Relaxed structures from a DFT study of RuO4 adsorbed on amorphous HfO2 with 6.7 OH per nm²

They can include metastable forms and reference structures, such as a clean host or a free molecule. Learned potentials proposed many of the starting structures, and made any amorphous part.

A slab (H14Hf28O67Ru), relaxed in r2SCAN+rVV10 with the first 49 atoms held:
110
Lattice="11.0452 0 0 -0.3012 10.8186 0 0 0 30" pbc="T T F"
H 3.936 6.808 5
O 4.146 7.473 5.655
H 0.503 1.544 6.021
H 2.618 3.776 6.006
O 1.034 0.885 6.479
O 1.971 3.436 6.627
H 6.892 8.544 6.691
O 1.544 9.102 6.869
O 9.528 8.735 7.066
Hf 3.057 7.979 7.209
H 4.377 10.627 7.22
O 2.018 6.307 7.3
O 4.565 9.685 7.311
O 6.901 8.257 7.61
Hf -0.088 9.996 7.559
O 10.165 4.413 7.75
Hf 2.333 1.742 7.914
O 4.261 1.958 7.916
Hf 1.026 4.792 7.981
H 6.879 6.044 7.958
O 9.872 0.572 8.287
O 6.962 5.309 8.578
O 7.571 2.533 8.751
Hf 8.725 8.243 8.782
O 1.72 0.124 8.932
Hf 5.617 9.168 9.042
O 1.548 3.061 9.13
Hf 8.717 4.309 9.109
O 3.958 7.954 9.117
Hf 5.618 2.347 9.356
O 9.403 6.454 9.389
O 10.53 9.066 9.431
O 5.564 0.263 9.567
Hf 8.797 1.012 9.78
O 7.66 9.826 9.836
O 0.983 5.385 9.872
O 5.046 4.194 9.951
O 6.887 7.56 9.973
O 9.74 2.813 10.215
Hf 6.206 5.764 10.69
O 1.466 8.172 10.661
Hf 0.733 10.249 10.7
Hf -0.152 6.857 10.828
Hf 0.517 3.438 10.92
O 7.726 4.499 10.956
O 4.279 2.079 11.061
O 6.846 1.814 11.203
Hf 3.387 7.977 11.179
O 5.192 9.052 11.168
O 9.983 0.168 11.245
O 0.978 1.473 11.344
O 4.171 6.112 11.325
O 2.795 10.175 11.541
Hf 5.165 0.301 11.639
O 10.31 5.035 11.612
Hf 4.025 4.008 11.768
O 9.403 8.095 11.79
Hf 7.375 8.705 11.758
O 2.088 3.855 12.157
O 6.718 6.894 12.47
O 6.694 10.465 12.518
Hf 7.477 3.117 12.608
O 5.771 4.234 12.607
O 0.454 9.897 12.724
O 0.389 6.869 12.921
Hf 10.794 1.057 13.003
O 8.862 1.715 13.242
O -0.067 3.147 13.246
O 3.034 8.113 13.236
O 4.412 0.169 13.517
Hf 10.229 5.138 13.606
O 8.26 4.72 13.742
Hf 10.166 8.574 13.75
O 7.948 8.758 13.847
Hf 2.248 10.078 13.754
H 5.816 4.845 13.928
O 3.233 5.19 13.997
O 1.566 1.22 14.076
O 6.566 1.868 14.116
Hf 7.928 0.133 14.197
Hf 1.876 3.324 14.164
O 3.898 2.843 14.308
Hf 7.414 6.697 14.374
Hf 1.956 6.797 14.368
O 9.649 10.5 14.373
O 9.457 6.824 14.629
O 0.797 5.064 14.798
O 5.907 5.28 14.849
O 1.004 8.607 14.854
Hf 4.925 1.303 15.097
O 6.149 10.609 15.655
O 3.1 10.664 15.701
Hf 4.207 4.654 15.801
O 9.604 3.996 15.945
O 6.603 7.639 15.942
H 6.053 9.669 15.909
O 8.657 1.406 16.132
O 2.358 3.583 16.247
O 2.988 6.453 16.155
H 6.04 7.119 16.538
H 2.5 10.703 16.451
O 5.06 2.79 16.608
H 1.698 4.156 16.652
Ru 9.033 2.813 17.011
H 3.195 6.914 16.972
H 5.674 2.862 17.344
O 4.941 5.52 17.475
O 7.656 3.374 17.822
H 5.647 5.155 18.012
O 10.242 2.465 18.129

A slab (H14Hf28O67Ru), relaxed in r2SCAN+rVV10 with the first 49 atoms held:
110
Lattice="11.0452 0 0 -0.3012 10.8186 0 0 0 30" pbc="T T F"
H 3.936 6.808 5
O 4.146 7.473 5.655
H 0.503 1.544 6.021
H 2.618 3.776 6.006
O 1.034 0.885 6.479
O 1.971 3.436 6.627
H 6.892 8.544 6.691
O 1.544 9.102 6.869
O 9.528 8.735 7.066
Hf 3.057 7.979 7.209
H 4.377 10.627 7.22
O 2.018 6.307 7.3
O 4.565 9.685 7.311
O 6.901 8.257 7.61
Hf -0.088 9.996 7.559
O 10.165 4.413 7.75
Hf 2.333 1.742 7.914
O 4.261 1.958 7.916
Hf 1.026 4.792 7.981
H 6.879 6.044 7.958
O 9.872 0.572 8.287
O 6.962 5.309 8.578
O 7.571 2.533 8.751
Hf 8.725 8.243 8.782
O 1.72 0.124 8.932
Hf 5.617 9.168 9.042
O 1.548 3.061 9.13
Hf 8.717 4.309 9.109
O 3.958 7.954 9.117
Hf 5.618 2.347 9.356
O 9.403 6.454 9.389
O 10.53 9.066 9.431
O 5.564 0.263 9.567
Hf 8.797 1.012 9.78
O 7.66 9.826 9.836
O 0.983 5.385 9.872
O 5.046 4.194 9.951
O 6.887 7.56 9.973
O 9.74 2.813 10.215
Hf 6.206 5.764 10.69
O 1.466 8.172 10.661
Hf 0.733 10.249 10.7
Hf -0.152 6.857 10.828
Hf 0.517 3.438 10.92
O 7.726 4.499 10.956
O 4.279 2.079 11.061
O 6.846 1.814 11.203
Hf 3.387 7.977 11.179
O 5.192 9.052 11.168
O 9.954 0.173 11.261
O 0.979 1.46 11.33
O 4.174 6.11 11.332
O 2.792 10.162 11.538
Hf 5.168 0.303 11.641
O 10.284 5.045 11.574
Hf 4.019 4.005 11.766
O 9.397 8.096 11.79
Hf 7.375 8.706 11.758
O 2.091 3.843 12.17
O 6.729 6.887 12.473
O 6.688 10.462 12.524
Hf 7.468 3.108 12.63
O 5.763 4.22 12.621
O 0.438 9.892 12.718
O 0.383 6.865 12.91
Hf 10.768 1.06 12.977
O -0.082 3.158 13.135
O 3.016 8.099 13.241
O 8.847 1.711 13.304
O 4.386 0.179 13.509
Hf 10.212 5.142 13.559
Hf 10.156 8.576 13.75
Hf 2.24 10.061 13.74
O 8.274 4.683 13.802
H 5.795 4.849 13.931
O 7.945 8.761 13.855
O 1.566 1.209 14.028
O 3.198 5.187 14.011
O 6.541 1.847 14.12
Hf 7.903 0.115 14.22
Hf 1.833 3.309 14.184
O 3.863 2.845 14.341
Hf 7.409 6.685 14.379
Hf 1.927 6.784 14.37
O 9.651 10.509 14.39
O 9.45 6.82 14.611
O 0.735 5.044 14.797
O 5.879 5.295 14.847
O 0.982 8.599 14.851
Hf 4.9 1.292 15.1
O 6.079 10.566 15.625
O 10.89 2.461 15.685
O 3.062 10.653 15.691
Hf 4.183 4.654 15.805
O 6.601 7.641 15.943
H 5.998 9.626 15.882
O 2.956 6.45 16.161
O 2.345 3.607 16.27
O 8.644 1.005 16.392
H 2.446 10.659 16.429
H 6.026 7.127 16.531
O 5.038 2.783 16.619
H 1.671 4.18 16.654
Ru 10.246 1.402 16.845
O 0.193 0.052 16.994
H 3.152 6.909 16.981
H 5.512 2.798 17.452
O 4.907 5.522 17.487
H 5.621 5.183 18.029
O 10.21 2.197 18.326

A slab (H14Hf28O67Ru), relaxed in r2SCAN+rVV10 with the first 49 atoms held:
110
Lattice="11.0452 0 0 -0.3012 10.8186 0 0 0 30" pbc="T T F"
H 3.936 6.808 5
O 4.146 7.473 5.655
H 0.503 1.544 6.021
H 2.618 3.776 6.006
O 1.034 0.885 6.479
O 1.971 3.436 6.627
H 6.892 8.544 6.691
O 1.544 9.102 6.869
O 9.528 8.735 7.066
Hf 3.057 7.979 7.209
H 4.377 10.627 7.22
O 2.018 6.307 7.3
O 4.565 9.685 7.311
O 6.901 8.257 7.61
Hf -0.088 9.996 7.559
O 10.165 4.413 7.75
Hf 2.333 1.742 7.914
O 4.261 1.958 7.916
Hf 1.026 4.792 7.981
H 6.879 6.044 7.958
O 9.872 0.572 8.287
O 6.962 5.309 8.578
O 7.571 2.533 8.751
Hf 8.725 8.243 8.782
O 1.72 0.124 8.932
Hf 5.617 9.168 9.042
O 1.548 3.061 9.13
Hf 8.717 4.309 9.109
O 3.958 7.954 9.117
Hf 5.618 2.347 9.356
O 9.403 6.454 9.389
O 10.53 9.066 9.431
O 5.564 0.263 9.567
Hf 8.797 1.012 9.78
O 7.66 9.826 9.836
O 0.983 5.385 9.872
O 5.046 4.194 9.951
O 6.887 7.56 9.973
O 9.74 2.813 10.215
Hf 6.206 5.764 10.69
O 1.466 8.172 10.661
Hf 0.733 10.249 10.7
Hf -0.152 6.857 10.828
Hf 0.517 3.438 10.92
O 7.726 4.499 10.956
O 4.279 2.079 11.061
O 6.846 1.814 11.203
Hf 3.387 7.977 11.179
O 5.192 9.052 11.168
O 9.958 0.162 11.258
O 0.983 1.476 11.331
O 4.176 6.113 11.332
O 2.792 10.168 11.539
Hf 5.166 0.301 11.636
O 10.296 5.038 11.591
Hf 4.026 4.001 11.767
O 9.403 8.088 11.795
Hf 7.384 8.712 11.755
O 2.087 3.876 12.158
O 6.734 6.897 12.474
O 6.683 10.462 12.522
Hf 7.475 3.117 12.621
O 5.772 4.239 12.611
O 0.443 9.896 12.724
O 0.385 6.87 12.922
Hf 10.785 1.066 12.971
O -0.078 3.151 13.215
O 3.012 8.108 13.244
O 8.854 1.709 13.257
O 4.395 0.182 13.507
Hf 10.216 5.142 13.575
Hf 2.242 10.081 13.745
O 8.274 4.685 13.8
Hf 10.158 8.567 13.761
H 5.797 4.854 13.929
O 7.964 8.78 13.852
O 1.568 1.231 14.04
O 3.201 5.202 14.016
O 6.561 1.861 14.121
Hf 7.906 0.146 14.2
Hf 1.861 3.328 14.158
O 3.894 2.862 14.296
Hf 7.407 6.689 14.376
Hf 1.93 6.793 14.377
O 9.676 10.526 14.401
O 9.445 6.813 14.608
O 0.741 5.043 14.813
O 5.881 5.298 14.847
O 0.986 8.612 14.864
Hf 4.905 1.308 15.09
O 6.086 10.585 15.611
O 3.071 10.687 15.694
Hf 4.184 4.663 15.804
O 6.585 7.662 15.924
H 5.996 9.641 15.853
O 2.344 3.58 16.242
O 2.952 6.45 16.172
O 8.78 0.876 16.355
H 2.416 10.797 16.391
O 0.549 0.442 16.54
H 6.009 7.152 16.514
O 5.031 2.793 16.61
H 1.671 4.145 16.64
O 9.574 9.055 16.578
Ru 9.755 10.695 16.938
H 3.155 6.913 16.989
H 5.474 2.801 17.46
O 4.912 5.528 17.484
H 5.646 5.201 18.007
O 9.959 -0.001 18.612
